Relaxed structures from a DFT study of Al at the Σ3 (112)[1-10] symmetric tilt grain boundary in fcc Rh

They can include metastable forms and reference structures, such as a clean host or a free molecule. Learned potentials proposed many of the starting structures, and made any amorphous part.

A periodic cell (1 Al and 127 Rh atoms), relaxed in r2SCAN with the first 24 atoms held:
128
Lattice="5.3749 6.5829 0 -5.3749 6.5829 0 0 0 25.2378" pbc="T T T"
Rh 0.672 1.58 0.533
Rh -2.016 8.163 0.533
Rh 0.672 8.163 0.533
Rh 3.359 8.163 0.533
Rh -3.359 6.036 1.347
Rh -0.672 6.036 1.347
Rh 2.016 6.036 1.347
Rh 4.703 6.036 1.347
Rh -2.016 3.812 1.971
Rh 0.672 3.812 1.971
Rh -2.016 10.395 1.971
Rh 0.672 10.395 1.971
Rh -4.703 7.104 23.267
Rh -2.016 7.104 23.267
Rh 0.672 7.104 23.267
Rh 3.359 7.104 23.267
Rh -0.672 2.744 23.891
Rh 2.016 2.744 23.891
Rh -0.672 9.327 23.891
Rh 2.016 9.327 23.891
Rh -2.016 4.871 24.705
Rh 0.672 4.871 24.705
Rh 3.359 4.871 24.705
Rh 0.672 11.454 24.705
Rh -0.672 1.643 2.818
Rh -3.36 8.225 2.816
Rh -0.672 8.226 2.815
Rh 2.016 8.225 2.816
Rh -4.704 6.018 3.646
Rh -2.015 6.017 3.644
Rh 0.671 6.017 3.645
Rh 3.36 6.018 3.646
Rh -0.673 3.828 4.337
Rh 2.015 3.829 4.334
Rh -0.673 10.41 4.335
Rh 2.013 10.412 4.335
Rh -2.014 8.223 5.148
Rh 0.67 8.223 5.148
Rh 0.674 1.639 5.153
Rh 3.356 8.222 5.152
Rh -3.361 6.028 5.955
Rh -0.674 6.032 5.956
Rh 2.014 6.028 5.955
Rh 4.701 6.031 5.96
Rh -2.018 3.828 6.662
Rh 0.673 3.828 6.662
Rh -2.014 10.408 6.671
Rh 0.67 10.408 6.671
Rh -0.674 1.64 7.469
Rh -3.366 8.216 7.462
Rh -0.673 8.219 7.473
Rh 2.018 8.216 7.463
Rh -4.699 6.03 8.289
Rh -2.01 6.031 8.288
Rh 0.665 6.031 8.288
Rh 3.355 6.03 8.289
Rh -0.673 3.829 8.969
Rh 2.015 3.839 8.978
Rh -0.673 10.418 8.989
Rh 2.013 10.422 8.977
Rh 0.672 1.639 9.802
Rh -2.02 8.208 9.814
Rh 0.673 8.207 9.812
Rh 3.355 8.222 9.802
Rh -0.673 6.045 10.639
Rh 4.702 6.044 10.648
Rh -3.354 6.064 10.65
Rh 2.007 6.063 10.65
Rh -2.02 3.828 11.274
Rh 0.673 3.828 11.275
Rh -2.006 10.401 11.28
Rh 0.66 10.401 11.279
Rh -0.674 1.703 12.089
Rh -3.378 8.287 12.084
Al -0.674 8.303 12.098
Rh 2.029 8.288 12.084
Rh -3.367 5.002 13.154
Rh -0.675 5.003 13.151
Rh 2.016 5.002 13.153
Rh -0.675 11.588 13.161
Rh -2.016 7.147 13.936
Rh 0.67 7.146 13.936
Rh -4.697 7.126 13.969
Rh 3.35 7.126 13.969
Rh -0.674 2.774 14.586
Rh 2.01 2.773 14.586
Rh -0.674 9.367 14.627
Rh 2.016 9.355 14.585
Rh -2.016 4.941 15.432
Rh 0.667 4.941 15.433
Rh 3.354 4.939 15.442
Rh 0.672 11.522 15.442
Rh -0.674 7.157 16.239
Rh -3.359 7.147 16.268
Rh 2.012 7.147 16.268
Rh 4.701 7.146 16.261
Rh -2.017 2.752 16.95
Rh 0.67 2.752 16.951
Rh -2.021 9.331 16.966
Rh 0.674 9.331 16.966
Rh -3.358 4.939 17.77
Rh -0.674 4.942 17.764
Rh 2.011 4.939 17.77
Rh -0.674 11.52 17.771
Rh -4.702 7.131 18.567
Rh -2.013 7.128 18.572
Rh 0.669 7.129 18.572
Rh 3.356 7.13 18.567
Rh -0.674 2.749 19.283
Rh 2.013 2.749 19.286
Rh -0.674 9.331 19.289
Rh 2.015 9.332 19.286
Rh -2.015 4.938 20.088
Rh 0.67 4.938 20.088
Rh 3.358 4.94 20.089
Rh 0.671 11.523 20.089
Rh -3.36 7.126 20.9
Rh -0.672 7.126 20.903
Rh 2.015 7.126 20.9
Rh 4.702 7.127 20.896
Rh -2.015 2.73 21.595
Rh 0.671 2.73 21.595
Rh -2.017 9.314 21.595
Rh 0.672 9.314 21.595
Rh -3.36 4.937 22.422
Rh -0.672 4.937 22.422
Rh 2.015 4.937 22.422
Rh -0.672 11.521 22.421

A periodic cell (1 Al and 127 Rh atoms), relaxed in r2SCAN with the first 24 atoms held:
128
Lattice="5.3749 6.5829 0 -5.3749 6.5829 0 0 0 25.2378" pbc="T T T"
Rh 0.672 1.58 0.533
Rh -2.016 8.163 0.533
Rh 0.672 8.163 0.533
Rh 3.359 8.163 0.533
Rh -3.359 6.036 1.347
Rh -0.672 6.036 1.347
Rh 2.016 6.036 1.347
Rh 4.703 6.036 1.347
Rh -2.016 3.812 1.971
Rh 0.672 3.812 1.971
Rh -2.016 10.395 1.971
Rh 0.672 10.395 1.971
Rh -4.703 7.104 23.267
Rh -2.016 7.104 23.267
Rh 0.672 7.104 23.267
Rh 3.359 7.104 23.267
Rh -0.672 2.744 23.891
Rh 2.016 2.744 23.891
Rh -0.672 9.327 23.891
Rh 2.016 9.327 23.891
Rh -2.016 4.871 24.705
Rh 0.672 4.871 24.705
Rh 3.359 4.871 24.705
Rh 0.672 11.454 24.705
Rh -0.672 1.645 2.816
Rh -3.359 8.228 2.817
Rh -0.672 8.228 2.816
Rh 2.015 8.228 2.816
Rh -4.705 6.022 3.644
Rh -2.016 6.021 3.644
Rh 0.673 6.021 3.644
Rh 3.359 6.019 3.645
Rh -0.671 3.834 4.34
Rh 2.016 3.832 4.335
Rh -0.674 10.415 4.335
Rh 2.012 10.417 4.34
Rh 0.671 1.643 5.148
Rh 0.671 8.226 5.147
Rh -2.017 8.231 5.156
Rh 3.359 8.228 5.151
Rh -3.362 6.04 5.953
Rh -0.672 6.04 5.953
Rh 2.014 6.036 5.958
Rh 4.7 6.036 5.958
Rh -2.016 3.84 6.671
Rh 0.667 3.836 6.654
Rh -2.016 10.419 6.679
Rh 0.676 10.419 6.654
Rh -0.672 1.643 7.471
Rh -3.359 8.231 7.47
Rh -0.675 8.231 7.47
Rh 2.011 8.226 7.471
Rh -4.704 6.04 8.294
Rh -2.016 6.027 8.28
Rh 0.672 6.039 8.293
Rh 3.359 6.028 8.293
Rh 2.012 3.849 9.004
Rh -0.674 3.851 8.971
Rh -0.672 10.432 9.004
Rh 2.013 10.434 8.972
Rh 0.677 1.652 9.803
Rh -2.017 8.227 9.793
Rh 0.663 8.233 9.803
Rh 3.356 8.223 9.808
Rh -3.359 6.07 10.656
Rh -0.676 6.07 10.656
Rh 2.02 6.056 10.651
Rh 4.695 6.057 10.651
Rh -2.017 3.838 11.273
Rh 0.641 3.827 11.272
Al -2.018 10.402 11.262
Rh 0.698 10.41 11.272
Rh -0.679 1.71 12.093
Rh -3.37 8.323 12.073
Rh -0.667 8.323 12.072
Rh 2.017 8.293 12.093
Rh 2.032 4.978 13.134
Rh -0.694 11.56 13.133
Rh -3.374 4.994 13.153
Rh -0.664 4.994 13.153
Rh -2.017 7.123 13.936
Rh -4.697 7.121 13.96
Rh 0.662 7.12 13.96
Rh 3.357 7.099 13.952
Rh 2.013 2.745 14.605
Rh -0.675 2.76 14.589
Rh -0.674 9.329 14.606
Rh 2.014 9.343 14.59
Rh -2.018 4.928 15.427
Rh 0.669 4.925 15.434
Rh 3.357 4.918 15.42
Rh 0.67 11.508 15.433
Rh -3.359 7.132 16.26
Rh -0.676 7.133 16.259
Rh 2.011 7.131 16.252
Rh 4.703 7.131 16.251
Rh -2.017 2.737 16.95
Rh 0.669 2.736 16.954
Rh -2.018 9.321 16.957
Rh 0.67 9.319 16.954
Rh -3.363 4.927 17.762
Rh -0.672 4.927 17.762
Rh 2.015 4.927 17.765
Rh -0.674 11.509 17.765
Rh -4.705 7.118 18.568
Rh -2.016 7.119 18.571
Rh 0.672 7.118 18.568
Rh 3.358 7.118 18.563
Rh -0.674 2.739 19.283
Rh 2.013 2.74 19.285
Rh -0.673 9.322 19.285
Rh 2.015 9.322 19.283
Rh -2.016 4.931 20.082
Rh 0.67 4.931 20.087
Rh 3.359 4.933 20.086
Rh 0.672 11.514 20.087
Rh -3.36 7.12 20.9
Rh -0.673 7.12 20.9
Rh 2.014 7.12 20.898
Rh 4.703 7.12 20.898
Rh -2.016 2.725 21.594
Rh 0.671 2.726 21.594
Rh -2.016 9.309 21.593
Rh 0.672 9.308 21.594
Rh -3.36 4.934 22.421
Rh -0.671 4.935 22.42
Rh 2.015 4.934 22.421
Rh -0.672 11.517 22.422

A periodic cell (1 Al and 127 Rh atoms), relaxed in r2SCAN with the first 24 atoms held:
128
Lattice="5.3749 6.5829 0 -5.3749 6.5829 0 0 0 25.2378" pbc="T T T"
Rh 0.672 1.58 0.533
Rh -2.016 8.163 0.533
Rh 0.672 8.163 0.533
Rh 3.359 8.163 0.533
Rh -3.359 6.036 1.347
Rh -0.672 6.036 1.347
Rh 2.016 6.036 1.347
Rh 4.703 6.036 1.347
Rh -2.016 3.812 1.971
Rh 0.672 3.812 1.971
Rh -2.016 10.395 1.971
Rh 0.672 10.395 1.971
Rh -4.703 7.104 23.267
Rh -2.016 7.104 23.267
Rh 0.672 7.104 23.267
Rh 3.359 7.104 23.267
Rh -0.672 2.744 23.891
Rh 2.016 2.744 23.891
Rh -0.672 9.327 23.891
Rh 2.016 9.327 23.891
Rh -2.016 4.871 24.705
Rh 0.672 4.871 24.705
Rh 3.359 4.871 24.705
Rh 0.672 11.454 24.705
Rh -0.672 1.645 2.819
Rh -3.36 8.224 2.814
Rh -0.672 8.23 2.819
Rh 2.016 8.224 2.814
Rh -4.704 6.018 3.65
Rh -2.016 6.022 3.643
Rh 0.672 6.022 3.642
Rh 3.36 6.018 3.65
Rh -0.673 3.837 4.34
Rh 2.008 3.83 4.323
Rh -0.673 10.414 4.343
Rh 2.021 10.413 4.323
Rh -2.013 8.229 5.15
Rh 0.673 1.644 5.153
Rh 0.668 8.229 5.15
Rh 3.357 8.226 5.153
Rh -0.673 6.024 5.948
Rh -3.361 6.037 5.96
Rh 2.014 6.037 5.96
Rh 4.701 6.024 5.965
Rh -2.018 3.832 6.665
Rh 0.672 3.832 6.665
Rh -2.016 10.412 6.68
Rh 0.672 10.412 6.679
Rh -0.674 1.635 7.476
Rh -3.352 8.236 7.466
Rh -0.674 8.233 7.48
Rh 2.006 8.236 7.466
Rh -4.711 6.023 8.298
Rh -2.019 6.037 8.282
Rh 0.675 6.037 8.282
Rh 3.366 6.022 8.297
Rh -0.673 3.848 8.979
Rh 1.997 3.848 8.977
Al -0.673 10.431 8.979
Rh 2.03 10.432 8.977
Rh 0.67 1.639 9.807
Rh -2.016 8.228 9.796
Rh 0.667 8.228 9.796
Rh 3.357 8.222 9.806
Rh -3.366 6.052 10.648
Rh -0.673 6.055 10.64
Rh 2.02 6.052 10.647
Rh 4.701 6.072 10.657
Rh -2.021 3.827 11.28
Rh 0.674 3.827 11.28
Rh -2.002 10.419 11.253
Rh 0.656 10.419 11.253
Rh -0.674 1.713 12.091
Rh -3.361 8.292 12.083
Rh -0.674 8.293 12.079
Rh 2.013 8.291 12.083
Rh -3.361 5.003 13.149
Rh -0.675 5.002 13.147
Rh 2.012 5.003 13.149
Rh -0.675 11.582 13.143
Rh -4.706 7.127 13.965
Rh -2.019 7.124 13.96
Rh 0.672 7.124 13.96
Rh 3.36 7.127 13.965
Rh -0.674 2.77 14.587
Rh 2.014 2.768 14.59
Rh -0.674 9.348 14.588
Rh 2.012 9.35 14.59
Rh -2.017 4.936 15.432
Rh 0.67 4.936 15.432
Rh 3.357 4.934 15.43
Rh 0.67 11.517 15.431
Rh -3.361 7.142 16.26
Rh -0.674 7.14 16.26
Rh 2.014 7.142 16.26
Rh 4.701 7.141 16.26
Rh -2.017 2.747 16.953
Rh 0.67 2.747 16.953
Rh -2.017 9.329 16.953
Rh 0.669 9.329 16.953
Rh -3.361 4.935 17.765
Rh -0.673 4.935 17.767
Rh 2.014 4.935 17.765
Rh -0.673 11.518 17.765
Rh -4.704 7.126 18.57
Rh -2.017 7.126 18.571
Rh 0.671 7.125 18.571
Rh 3.359 7.126 18.57
Rh -0.674 2.746 19.282
Rh 2.014 2.746 19.284
Rh -0.673 9.329 19.283
Rh 2.014 9.329 19.284
Rh -2.017 4.936 20.087
Rh 0.672 4.936 20.087
Rh 3.359 4.936 20.087
Rh 0.671 11.519 20.087
Rh -3.36 7.124 20.901
Rh -0.673 7.123 20.902
Rh 2.015 7.124 20.901
Rh 4.702 7.123 20.9
Rh -2.016 2.729 21.593
Rh 0.671 2.729 21.593
Rh -2.016 9.312 21.593
Rh 0.671 9.312 21.593
Rh -3.359 4.936 22.421
Rh -0.672 4.936 22.423
Rh 2.015 4.936 22.421
Rh -0.672 11.518 22.421

A periodic cell (1 Al and 127 Rh atoms), relaxed in r2SCAN with the first 24 atoms held:
128
Lattice="5.3749 6.5829 0 -5.3749 6.5829 0 0 0 25.2378" pbc="T T T"
Rh 0.672 1.58 0.533
Rh -2.016 8.163 0.533
Rh 0.672 8.163 0.533
Rh 3.359 8.163 0.533
Rh -3.359 6.036 1.347
Rh -0.672 6.036 1.347
Rh 2.016 6.036 1.347
Rh 4.703 6.036 1.347
Rh -2.016 3.812 1.971
Rh 0.672 3.812 1.971
Rh -2.016 10.395 1.971
Rh 0.672 10.395 1.971
Rh -4.703 7.104 23.267
Rh -2.016 7.104 23.267
Rh 0.672 7.104 23.267
Rh 3.359 7.104 23.267
Rh -0.672 2.744 23.891
Rh 2.016 2.744 23.891
Rh -0.672 9.327 23.891
Rh 2.016 9.327 23.891
Rh -2.016 4.871 24.705
Rh 0.672 4.871 24.705
Rh 3.359 4.871 24.705
Rh 0.672 11.454 24.705
Rh -0.672 1.645 2.815
Rh -3.361 8.23 2.814
Rh -0.672 8.228 2.813
Rh 2.017 8.23 2.814
Rh -4.705 6.024 3.641
Rh -2.017 6.024 3.646
Rh 0.673 6.024 3.645
Rh 3.361 6.024 3.641
Rh -0.673 3.834 4.335
Rh 2.014 3.834 4.332
Rh -0.673 10.421 4.335
Rh 2.014 10.418 4.332
Rh -2.015 8.234 5.145
Rh 0.67 8.235 5.145
Rh 0.671 1.649 5.152
Rh 3.359 8.231 5.151
Rh -3.353 6.043 5.936
Rh 2.006 6.043 5.936
Rh -0.673 6.049 5.956
Rh 4.701 6.043 5.956
Rh -2.016 3.841 6.664
Rh 0.673 3.842 6.664
Rh -2.014 10.425 6.659
Rh 0.67 10.425 6.659
Rh -0.673 1.646 7.478
Rh -3.36 8.231 7.471
Rh -0.673 8.229 7.471
Rh 2.015 8.231 7.471
Rh -4.71 6.045 8.285
Rh 3.366 6.044 8.285
Rh -2.02 6.052 8.28
Rh 0.676 6.052 8.28
Rh -0.674 3.865 8.972
Rh 2.021 3.868 8.966
Rh -0.673 10.449 8.968
Rh 2.008 10.451 8.966
Rh 0.672 1.648 9.809
Rh -2.02 8.24 9.805
Rh 0.674 8.241 9.804
Rh 3.356 8.231 9.809
Rh -3.36 6.064 10.639
Rh 2.013 6.065 10.64
Rh -0.673 6.077 10.66
Al 4.701 6.107 10.685
Rh -2.022 3.844 11.259
Rh 0.674 3.844 11.259
Rh -2.02 10.445 11.255
Rh 0.672 10.445 11.255
Rh -0.674 1.735 12.104
Rh -3.368 8.306 12.094
Rh -0.673 8.321 12.084
Rh 2.019 8.307 12.093
Rh -3.365 4.978 13.158
Rh -0.675 4.977 13.153
Rh 2.015 4.978 13.159
Rh -0.675 11.543 13.169
Rh -4.698 7.106 13.958
Rh -2.013 7.112 13.953
Rh 0.666 7.111 13.953
Rh 3.352 7.106 13.958
Rh -0.674 2.749 14.604
Rh 2.013 2.749 14.6
Rh -0.674 9.322 14.615
Rh 2.014 9.332 14.6
Rh -2.018 4.921 15.435
Rh 0.67 4.921 15.435
Rh 3.358 4.92 15.444
Rh 0.669 11.504 15.444
Rh -3.359 7.128 16.259
Rh -0.674 7.129 16.258
Rh 2.012 7.128 16.259
Rh 4.701 7.13 16.255
Rh -2.017 2.735 16.96
Rh 0.67 2.735 16.961
Rh -2.018 9.316 16.964
Rh 0.672 9.317 16.964
Rh -3.359 4.924 17.773
Rh -0.674 4.925 17.77
Rh 2.012 4.924 17.773
Rh -0.673 11.507 17.772
Rh -4.703 7.116 18.57
Rh -2.016 7.116 18.571
Rh 0.671 7.116 18.571
Rh 3.358 7.116 18.57
Rh -0.673 2.736 19.288
Rh 2.013 2.737 19.288
Rh -0.673 9.32 19.289
Rh 2.016 9.32 19.288
Rh -2.016 4.93 20.09
Rh 0.671 4.93 20.09
Rh 3.359 4.93 20.09
Rh 0.671 11.513 20.091
Rh -3.36 7.119 20.902
Rh -0.672 7.119 20.902
Rh 2.015 7.119 20.902
Rh 4.702 7.119 20.901
Rh -2.016 2.724 21.596
Rh 0.671 2.724 21.596
Rh -2.016 9.307 21.596
Rh 0.672 9.307 21.596
Rh -3.359 4.933 22.423
Rh -0.672 4.934 22.423
Rh 2.015 4.933 22.423
Rh -0.672 11.518 22.423

A periodic cell (1 Al and 127 Rh atoms), relaxed in r2SCAN with the first 24 atoms held:
128
Lattice="5.3749 6.5829 0 -5.3749 6.5829 0 0 0 25.2378" pbc="T T T"
Rh 0.672 1.58 0.533
Rh -2.016 8.163 0.533
Rh 0.672 8.163 0.533
Rh 3.359 8.163 0.533
Rh -3.359 6.036 1.347
Rh -0.672 6.036 1.347
Rh 2.016 6.036 1.347
Rh 4.703 6.036 1.347
Rh -2.016 3.812 1.971
Rh 0.672 3.812 1.971
Rh -2.016 10.395 1.971
Rh 0.672 10.395 1.971
Rh -4.703 7.104 23.267
Rh -2.016 7.104 23.267
Rh 0.672 7.104 23.267
Rh 3.359 7.104 23.267
Rh -0.672 2.744 23.891
Rh 2.016 2.744 23.891
Rh -0.672 9.327 23.891
Rh 2.016 9.327 23.891
Rh -2.016 4.871 24.705
Rh 0.672 4.871 24.705
Rh 3.359 4.871 24.705
Rh 0.672 11.454 24.705
Rh -0.671 1.644 2.817
Rh -3.358 8.227 2.814
Rh -0.673 8.228 2.814
Rh 2.014 8.226 2.817
Rh -4.703 6.018 3.644
Rh -2.016 6.023 3.648
Rh 0.671 6.019 3.644
Rh 3.359 6.021 3.647
Rh -0.674 3.834 4.331
Rh 2.015 3.831 4.339
Rh -0.674 10.415 4.339
Rh 2.015 10.417 4.332
Rh 0.666 1.646 5.136
Rh 0.676 8.229 5.136
Rh -2.017 8.227 5.151
Rh 3.358 8.23 5.151
Rh -3.357 6.039 5.956
Rh -0.678 6.039 5.956
Rh 2.01 6.036 5.958
Rh 4.705 6.037 5.959
Rh -2.015 3.823 6.665
Rh 0.669 3.834 6.666
Rh -2.016 10.411 6.673
Rh 0.675 10.417 6.666
Rh -0.671 1.642 7.469
Rh -3.362 8.224 7.48
Rh -0.672 8.224 7.479
Rh 2.011 8.226 7.47
Rh -4.692 6.048 8.282
Rh 0.66 6.048 8.282
Rh 3.359 6.037 8.294
Rh -2.016 6.054 8.312
Rh 2.016 3.842 8.977
Rh -0.672 3.851 8.974
Rh -0.675 10.425 8.978
Rh 2.014 10.434 8.975
Rh 0.675 1.639 9.807
Al -2.017 8.22 9.776
Rh 0.666 8.222 9.807
Rh 3.358 8.226 9.806
Rh -3.367 6.061 10.647
Rh -0.668 6.06 10.644
Rh 2.014 6.059 10.652
Rh 4.701 6.06 10.653
Rh -2.017 3.834 11.263
Rh 0.679 3.823 11.275
Rh -2.017 10.4 11.252
Rh 0.661 10.406 11.275
Rh -0.672 1.708 12.091
Rh -3.359 8.303 12.073
Rh -0.676 8.301 12.073
Rh 2.012 8.29 12.09
Rh -3.361 4.988 13.149
Rh -0.676 4.989 13.149
Rh 2.017 4.986 13.154
Rh -0.679 11.569 13.154
Rh -2.017 7.122 13.946
Rh -4.701 7.116 13.96
Rh 0.667 7.117 13.96
Rh 3.358 7.112 13.958
Rh -0.673 2.758 14.593
Rh 2.014 2.76 14.6
Rh -0.674 9.342 14.601
Rh 2.012 9.34 14.593
Rh -2.018 4.929 15.431
Rh 0.669 4.928 15.433
Rh 3.357 4.929 15.437
Rh 0.67 11.51 15.432
Rh -3.361 7.137 16.256
Rh -0.674 7.137 16.256
Rh 2.014 7.135 16.258
Rh 4.702 7.135 16.258
Rh -2.017 2.74 16.954
Rh 0.669 2.741 16.956
Rh -2.018 9.323 16.958
Rh 0.671 9.324 16.956
Rh -3.361 4.93 17.765
Rh -0.673 4.93 17.766
Rh 2.013 4.93 17.768
Rh -0.673 11.513 17.768
Rh -4.703 7.121 18.569
Rh -2.016 7.12 18.571
Rh 0.671 7.122 18.569
Rh 3.359 7.121 18.569
Rh -0.674 2.742 19.285
Rh 2.015 2.741 19.284
Rh -0.674 9.324 19.284
Rh 2.014 9.325 19.285
Rh -2.016 4.933 20.088
Rh 0.671 4.933 20.088
Rh 3.358 4.933 20.088
Rh 0.671 11.516 20.088
Rh -3.36 7.122 20.901
Rh -0.672 7.122 20.901
Rh 2.015 7.122 20.9
Rh 4.703 7.122 20.9
Rh -2.016 2.727 21.594
Rh 0.671 2.727 21.595
Rh -2.016 9.31 21.594
Rh 0.672 9.31 21.594
Rh -3.36 4.935 22.422
Rh -0.672 4.935 22.422
Rh 2.016 4.935 22.422
Rh -0.672 11.518 22.422

A periodic cell (1 Al and 128 Rh atoms), relaxed in r2SCAN with the first 24 atoms held:
129
Lattice="5.3749 6.5829 0 -5.3749 6.5829 0 0 0 25.2378" pbc="T T T"
Rh 0.672 1.58 0.533
Rh -2.016 8.163 0.533
Rh 0.672 8.163 0.533
Rh 3.359 8.163 0.533
Rh -3.359 6.036 1.347
Rh -0.672 6.036 1.347
Rh 2.016 6.036 1.347
Rh 4.703 6.036 1.347
Rh -2.016 3.812 1.971
Rh 0.672 3.812 1.971
Rh -2.016 10.395 1.971
Rh 0.672 10.395 1.971
Rh -4.703 7.104 23.267
Rh -2.016 7.104 23.267
Rh 0.672 7.104 23.267
Rh 3.359 7.104 23.267
Rh -0.672 2.744 23.891
Rh 2.016 2.744 23.891
Rh -0.672 9.327 23.891
Rh 2.016 9.327 23.891
Rh -2.016 4.871 24.705
Rh 0.672 4.871 24.705
Rh 3.359 4.871 24.705
Rh 0.672 11.454 24.705
Rh -0.672 1.651 2.804
Rh -3.359 8.234 2.804
Rh -0.672 8.232 2.805
Rh 2.015 8.233 2.805
Rh -4.703 6.027 3.617
Rh -2.017 6.028 3.622
Rh 0.672 6.029 3.628
Rh 3.36 6.028 3.622
Rh -0.674 3.841 4.315
Rh 2.015 3.841 4.315
Rh -0.672 10.422 4.314
Rh 2.013 10.422 4.314
Rh 0.671 1.658 5.127
Rh -2.015 8.239 5.129
Rh 0.671 8.239 5.13
Rh 3.357 8.239 5.13
Rh -3.372 6.048 5.899
Rh 4.712 6.048 5.899
Rh -0.676 6.053 5.913
Rh 2.017 6.053 5.913
Rh -2.023 3.846 6.628
Rh 0.671 3.848 6.629
Rh -2.01 10.429 6.628
Rh 0.671 10.433 6.635
Rh -0.67 1.666 7.44
Rh -3.364 8.248 7.439
Rh -0.67 8.245 7.456
Rh 2.01 8.246 7.456
Rh -4.704 6.067 8.243
Rh -2.052 6.067 8.168
Rh 0.671 6.065 8.206
Rh 3.394 6.067 8.168
Rh -0.676 3.867 8.918
Rh 2.016 3.868 8.919
Rh -0.666 10.454 8.941
Rh 2.005 10.454 8.941
Rh 0.67 1.671 9.791
Rh 0.669 8.247 9.809
Rh -2.034 8.255 9.773
Rh 3.373 8.255 9.774
Rh -0.817 6.013 10.435
Rh 2.156 6.013 10.435
Rh -3.386 6.098 10.627
Rh 4.725 6.099 10.628
Rh -2.031 3.863 11.211
Rh 0.67 3.872 11.236
Rh -2.005 10.446 11.211
Rh 0.669 10.46 11.237
Rh -0.677 1.748 12.098
Al 0.669 6.44 12.105
Rh -3.359 8.33 12.098
Rh -0.721 8.424 12.162
Rh 2.059 8.424 12.162
Rh -0.765 4.854 13.206
Rh 2.103 4.855 13.207
Rh -3.368 4.98 13.162
Rh -0.67 11.563 13.162
Rh -4.705 7.114 13.962
Rh -2.014 7.112 13.995
Rh 3.355 7.113 13.995
Rh 0.671 7.265 14.213
Rh -0.664 2.724 14.669
Rh 2.003 2.723 14.669
Rh -0.701 9.377 14.659
Rh 2.04 9.377 14.659
Rh -2.014 4.936 15.487
Rh 0.67 4.925 15.49
Rh 3.353 4.937 15.487
Rh 0.669 11.524 15.468
Rh -3.366 7.127 16.292
Rh -0.707 7.125 16.348
Rh 2.047 7.125 16.348
Rh 4.707 7.128 16.293
Rh -2.012 2.742 17.008
Rh 0.671 2.734 17.005
Rh -2.021 9.325 17.007
Rh 0.67 9.326 17
Rh -3.367 4.927 17.805
Rh -0.678 4.928 17.811
Rh 2.019 4.928 17.811
Rh -0.667 11.51 17.806
Rh -4.704 7.119 18.603
Rh -2.03 7.122 18.618
Rh 0.671 7.121 18.613
Rh 3.372 7.122 18.618
Rh -0.671 2.741 19.319
Rh 2.012 2.742 19.319
Rh -0.674 9.324 19.316
Rh 2.015 9.324 19.316
Rh -2.018 4.932 20.115
Rh 0.671 4.933 20.114
Rh 3.361 4.932 20.115
Rh 0.671 11.514 20.118
Rh -3.363 7.12 20.928
Rh -0.674 7.121 20.923
Rh 2.017 7.121 20.923
Rh 4.706 7.12 20.929
Rh -2.016 2.725 21.612
Rh 0.672 2.727 21.613
Rh -2.015 9.308 21.612
Rh 0.672 9.307 21.612
Rh -3.36 4.933 22.436
Rh -0.673 4.934 22.435
Rh 2.016 4.934 22.435
Rh -0.672 11.516 22.436
